Relaxed structures: Fm-3m TiN(100) on P4/mbm V3B2(100)

2 cells of TiN(100) on 1 of V3B2(100), with [011] along [001]; the film is strained by +0.3% and −4.8% in the plane and +0.9% along its normal. The learned potential PET-MAD placed the film on the substrate, for up to three pairs of terminations. DFT then relaxed up to 6 Å on each side of the interface, with the rest of the substrate held and the rest of the film rigid, and the same atoms of each slab alone.

The interface (8 B, 12 N, 12 Ti and 12 V atoms), relaxed in r2SCAN+rVV10:
44
Lattice="3.0025 0 0 0 5.6981 0 0 0 38.4" pbc="T T F"
V 1.502 0.887 7.663
B 0 5.132 8.033
V 0.001 2.876 8.416
B 0.001 0.696 9.21
V 1.502 4.691 9.578
V 1.502 1.856 10.366
B 0 3.481 10.726
V 0 0.006 11.4
B 0 2.221 12.007
V 1.502 3.864 12.389
V 1.502 1.016 13.223
B 0 5.065 13.604
V 0 2.853 14.222
B 0 0.624 14.876
V 1.502 4.699 15.25
V 1.501 1.828 16.03
B 0 3.511 16.409
V 0 0.008 17.162
B 0 2.233 17.602
V 1.501 3.771 18.013
Ti 3.002 2.242 19.945
N 1.501 3.713 20.012
Ti 3.002 5.179 20.042
N 1.501 0.874 20.12
Ti 1.501 3.698 22.127
N 3.002 5.125 22.143
Ti 1.501 0.859 22.184
N 3.002 2.284 22.155
N 1.501 0.855 24.316
Ti 3.002 2.28 24.293
N 1.501 3.7 24.293
Ti 3.002 5.122 24.287
Ti 1.501 0.852 26.443
N 0.001 2.276 26.412
Ti 1.501 3.701 26.443
N 0.001 5.125 26.412
Ti 3 2.275 28.534
Ti 3 5.124 28.534
N 1.501 0.851 28.556
N 1.501 3.7 28.556
Ti 1.501 0.851 30.558
Ti 1.501 3.7 30.558
N 0 2.277 30.765
N 0 5.126 30.765

The slab of P4/mbm V3B2(100) alone (8 B and 12 V atoms), relaxed in r2SCAN+rVV10:
20
Lattice="3.0025 0 0 0 5.6981 0 0 0 24" pbc="T T F"
V 1.502 0.887 6.863
B 0 5.132 7.233
V 0.001 2.876 7.616
B 0.001 0.696 8.41
V 1.502 4.691 8.777
V 1.502 1.856 9.566
B 0 3.481 9.926
V 0 0.006 10.6
B 0 2.221 11.207
V 1.502 3.864 11.589
V 1.502 1.022 12.426
B 0 5.065 12.805
V 0 2.845 13.425
B 0 0.619 14.08
V 1.502 4.704 14.446
V 1.502 1.82 15.25
B 0 3.549 15.587
V 0 0.007 16.39
B 0 2.301 16.785
V 1.502 3.756 17.151

The strained slab of Fm-3m TiN(100) alone (12 N and 12 Ti atoms), relaxed in r2SCAN+rVV10:
24
Lattice="3.0025 0 0 0 5.6981 0 0 0 24" pbc="T T F"
N 1.501 0.865 6.615
N 1.501 3.714 6.615
Ti 0 2.289 6.809
Ti 0 5.138 6.809
Ti 1.501 0.865 8.836
N 0 2.289 8.795
Ti 1.501 3.714 8.837
N 0 5.138 8.794
Ti 0 2.29 10.886
Ti 0 5.138 10.886
N 1.502 0.865 10.966
N 1.502 3.714 10.966
Ti 1.501 0.866 13.083
N 0.001 2.289 13.052
Ti 1.501 3.715 13.083
N 0.001 5.138 13.052
N 1.501 0.864 15.196
Ti 3 2.288 15.174
N 1.501 3.713 15.196
Ti 3 5.137 15.174
Ti 1.501 0.864 17.198
Ti 1.501 3.713 17.198
N 0 2.29 17.405
N 0 5.139 17.405

The interface (8 B, 12 N, 12 Ti and 12 V atoms), relaxed in r2SCAN+rVV10:
44
Lattice="3.0025 0 0 0 5.6981 0 0 0 38.4" pbc="T T F"
B 0 2.272 7.603
V 1.5 3.751 7.827
V 1.5 0.983 8.523
B 0.001 5.019 8.944
V 0.001 2.848 9.637
B 3.002 0.637 10.172
V 1.502 4.699 10.62
V 1.501 1.827 11.417
B 0 3.487 11.807
V 0 0.004 12.426
B 0 2.224 13.071
V 1.502 3.869 13.452
V 1.502 1.014 14.243
B 0 5.069 14.643
V 0 2.859 15.297
B 0 0.653 15.888
V 1.501 4.715 16.321
V 1.501 1.858 17.03
B 0 3.534 17.492
V 0 0.064 18.057
Ti 1.501 3.842 19.404
N 0 5.321 20.003
N 0 2.501 20.115
Ti 1.501 1.089 20.15
Ti 0 5.287 22.138
N 1.501 1.036 22.186
Ti 0 2.481 22.189
N 1.501 3.895 22.246
Ti 1.501 1.039 24.279
Ti 1.501 3.882 24.33
N 0 5.308 24.328
N 0 2.47 24.352
N 1.502 1.041 26.449
N 1.502 3.89 26.449
Ti 3.002 2.467 26.48
Ti 3.002 5.316 26.48
Ti 1.498 1.04 28.572
N 3.002 2.465 28.593
Ti 1.498 3.889 28.572
N 3.002 5.314 28.593
Ti 3.002 2.465 30.596
Ti 3.002 5.314 30.596
N 1.501 1.042 30.802
N 1.501 3.891 30.802

The slab of P4/mbm V3B2(100) alone (8 B and 12 V atoms), relaxed in r2SCAN+rVV10:
20
Lattice="3.0025 0 0 0 5.6981 0 0 0 24" pbc="T T F"
B 0 2.272 6.78
V 1.5 3.751 7.004
V 1.5 0.983 7.699
B 0.001 5.019 8.121
V 0.001 2.848 8.814
B 3.002 0.637 9.349
V 1.502 4.699 9.797
V 1.501 1.827 10.594
B 0 3.487 10.984
V 0 0.004 11.602
B 0 2.215 12.244
V 1.502 3.866 12.63
V 1.502 1.005 13.434
B 0 5.062 13.814
V 0 2.824 14.442
B 0 0.639 15.109
V 1.502 4.704 15.495
V 1.502 1.854 16.271
B 0 3.487 16.551
V 3.002 5.603 17.235

The interface (8 B, 12 N, 12 Ti and 12 V atoms), relaxed in r2SCAN+rVV10:
44
Lattice="3.0025 0 0 0 5.6981 0 0 0 36" pbc="T T F"
V 0.001 0.188 6.535
B 3.001 2.226 7.224
V 1.5 3.823 7.505
V 1.501 0.963 8.267
B 3.002 5.029 8.634
V 0 2.857 9.317
B 0 0.626 9.936
V 1.502 4.685 10.326
V 1.501 1.834 11.138
B 3.002 3.483 11.515
V 0 5.695 12.165
B 0 2.208 12.75
V 1.501 3.907 13.183
V 1.501 1.005 13.999
B 0 5.088 14.468
V 3.002 2.853 14.847
B 3.002 0.702 15.698
V 1.501 4.791 16.233
B 3.002 3.425 16.729
V 1.501 1.969 16.795
Ti 3.002 0.499 18.685
N 1.5 1.949 18.816
Ti 3.002 3.413 18.807
N 1.5 4.824 18.819
N 3.002 0.536 20.878
Ti 1.5 1.948 20.904
N 3.002 3.382 20.934
Ti 1.5 4.817 20.958
Ti 3.002 0.536 23.045
Ti 3.002 3.38 23.05
N 1.5 1.956 23.06
N 1.5 4.808 23.071
N 0 0.534 25.173
Ti 1.5 1.96 25.205
N 0 3.383 25.173
Ti 1.5 4.809 25.205
Ti 2.999 0.533 27.296
N 1.5 1.958 27.318
Ti 2.999 3.382 27.296
N 1.5 4.807 27.318
Ti 1.5 1.958 29.32
Ti 1.5 4.807 29.32
N 0 0.535 29.526
N 0 3.384 29.526

The slab of P4/mbm V3B2(100) alone (8 B and 12 V atoms), relaxed in r2SCAN+rVV10:
20
Lattice="3.0025 0 0 0 5.6981 0 0 0 24" pbc="T T F"
V 0.001 0.188 6.784
B 3.001 2.226 7.472
V 1.5 3.823 7.753
V 1.501 0.963 8.515
B 3.002 5.029 8.883
V 0 2.857 9.566
B 0 0.626 10.184
V 1.502 4.685 10.575
V 1.501 1.834 11.387
B 3.002 3.483 11.764
V 0 5.687 12.4
B 0 2.211 13.018
V 1.501 3.88 13.429
V 1.501 0.996 14.217
B 0 5.065 14.666
V 0 2.837 15.203
B 0 0.672 15.893
V 1.501 4.706 16.31
V 1.501 1.952 16.997
B 0 3.441 17.253
